Relaxed structures: Ti2SiPTe2

In Ti2SiPTe2, every Ti atom was replaced by Sn or Hf. Each began in the structure of Ti2SiPTe2, and the atoms and the lattice relaxed within its symmetry.

Ti2SiPTe2 (P-4m2), relaxed in r2SCAN+rVV10 (our DFT code):
{"group": "P-4m2", "cell": {"a": 3.518, "c": 9.791}, "sites": [["P", "1b", 0.5, 0.5, 0], ["Si", "1a", 0, 0, 0], ["Te", "2g", 0, 0.5, 0.6651], ["Ti", "2g", 0, 0.5, 0.1953]]}

Ti2SiPTe2 (P-4m2), relaxed in LDA (VASP):
{"group": "P-4m2", "cell": {"a": 3.475, "c": 9.426}, "sites": [["P", "1b", 0.5, 0.5, 0], ["Si", "1a", 0, 0, 0], ["Te", "2g", 0, 0.5, 0.6581], ["Ti", "2g", 0, 0.5, 0.2008]]}

Ti2SiPTe2 (P-4m2), relaxed in optB88-vdW (CP2K):
{"group": "P-4m2", "cell": {"a": 3.567, "c": 9.911}, "sites": [["P", "1b", 0.5, 0.5, 0], ["Si", "1a", 0, 0, 0], ["Te", "2g", 0, 0.5, 0.6658], ["Ti", "2g", 0, 0.5, 0.1936]]}

Sn2SiPTe2 (P-4m2), unstable to distortion according to a learned potential, relaxed in rVV10 (Quantum ESPRESSO):
{"group": "P-4m2", "cell": {"a": 3.81, "c": 10.997}, "sites": [["P", "1b", 0.5, 0.5, 0], ["Si", "1a", 0, 0, 0], ["Sn", "2g", 0, 0.5, 0.2267], ["Te", "2g", 0, 0.5, 0.6321]]}

Sn2SiPTe2 (P-4m2), unstable to distortion according to a learned potential, relaxed in optB88-vdW (CP2K):
{"group": "P-4m2", "cell": {"a": 3.828, "c": 11.126}, "sites": [["P", "1b", 0.5, 0.5, 0], ["Si", "1a", 0, 0, 0], ["Sn", "2g", 0, 0.5, 0.2273], ["Te", "2g", 0, 0.5, 0.6324]]}

Hf2SiPTe2 (P-4m2), relaxed in r2SCAN+rVV10 (our DFT code):
{"group": "P-4m2", "cell": {"a": 3.646, "c": 10.025}, "sites": [["Hf", "2g", 0, 0.5, 0.1997], ["P", "1b", 0.5, 0.5, 0], ["Si", "1a", 0, 0, 0], ["Te", "2g", 0, 0.5, 0.6591]]}

Hf2SiPTe2 (P-4m2), relaxed in rVV10 (Quantum ESPRESSO):
{"group": "P-4m2", "cell": {"a": 3.699, "c": 10.146}, "sites": [["Hf", "2g", 0, 0.5, 0.1991], ["P", "1b", 0.5, 0.5, 0], ["Si", "1a", 0, 0, 0], ["Te", "2g", 0, 0.5, 0.6572]]}

Hf2SiPTe2 (P-4m2), relaxed in LDA (VASP):
{"group": "P-4m2", "cell": {"a": 3.599, "c": 9.718}, "sites": [["Hf", "2g", 0, 0.5, 0.2048], ["P", "1b", 0.5, 0.5, 0], ["Si", "1a", 0, 0, 0], ["Te", "2g", 0, 0.5, 0.6524]]}

Hf2SiPTe2 (P-4m2), relaxed in optB88-vdW (CP2K):
{"group": "P-4m2", "cell": {"a": 3.692, "c": 10.125}, "sites": [["Hf", "2g", 0, 0.5, 0.198], ["P", "1b", 0.5, 0.5, 0], ["Si", "1a", 0, 0, 0], ["Te", "2g", 0, 0.5, 0.6595]]}

Sn2SiPTe2 (P-4m2), held on the lattice of Ti2SiPTe2, relaxed in r2SCAN+rVV10 (our DFT code):
{"group": "P-4m2", "cell": {"a": 3.519, "c": 9.791}, "sites": [["P", "1b", 0.5, 0.5, 0], ["Si", "1a", 0, 0, 0], ["Sn", "2g", 0, 0.5, 0.2272], ["Te", "2g", 0, 0.5, 0.619]]}

Sn2SiPTe2 (P-4m2), held on the lattice of Ti2SiPTe2, relaxed in rVV10 (Quantum ESPRESSO):
{"group": "P-4m2", "cell": {"a": 3.566, "c": 9.904}, "sites": [["P", "1b", 0.5, 0.5, 0], ["Si", "1a", 0, 0, 0], ["Sn", "2g", 0, 0.5, 0.227], ["Te", "2g", 0, 0.5, 0.6141]]}

Sn2SiPTe2 (P-4m2), held on the lattice of Ti2SiPTe2, relaxed in optB88-vdW (CP2K):
{"group": "P-4m2", "cell": {"a": 3.567, "c": 9.912}, "sites": [["P", "1b", 0.5, 0.5, 0], ["Si", "1a", 0, 0, 0], ["Sn", "2g", 0, 0.5, 0.2282], ["Te", "2g", 0, 0.5, 0.6147]]}
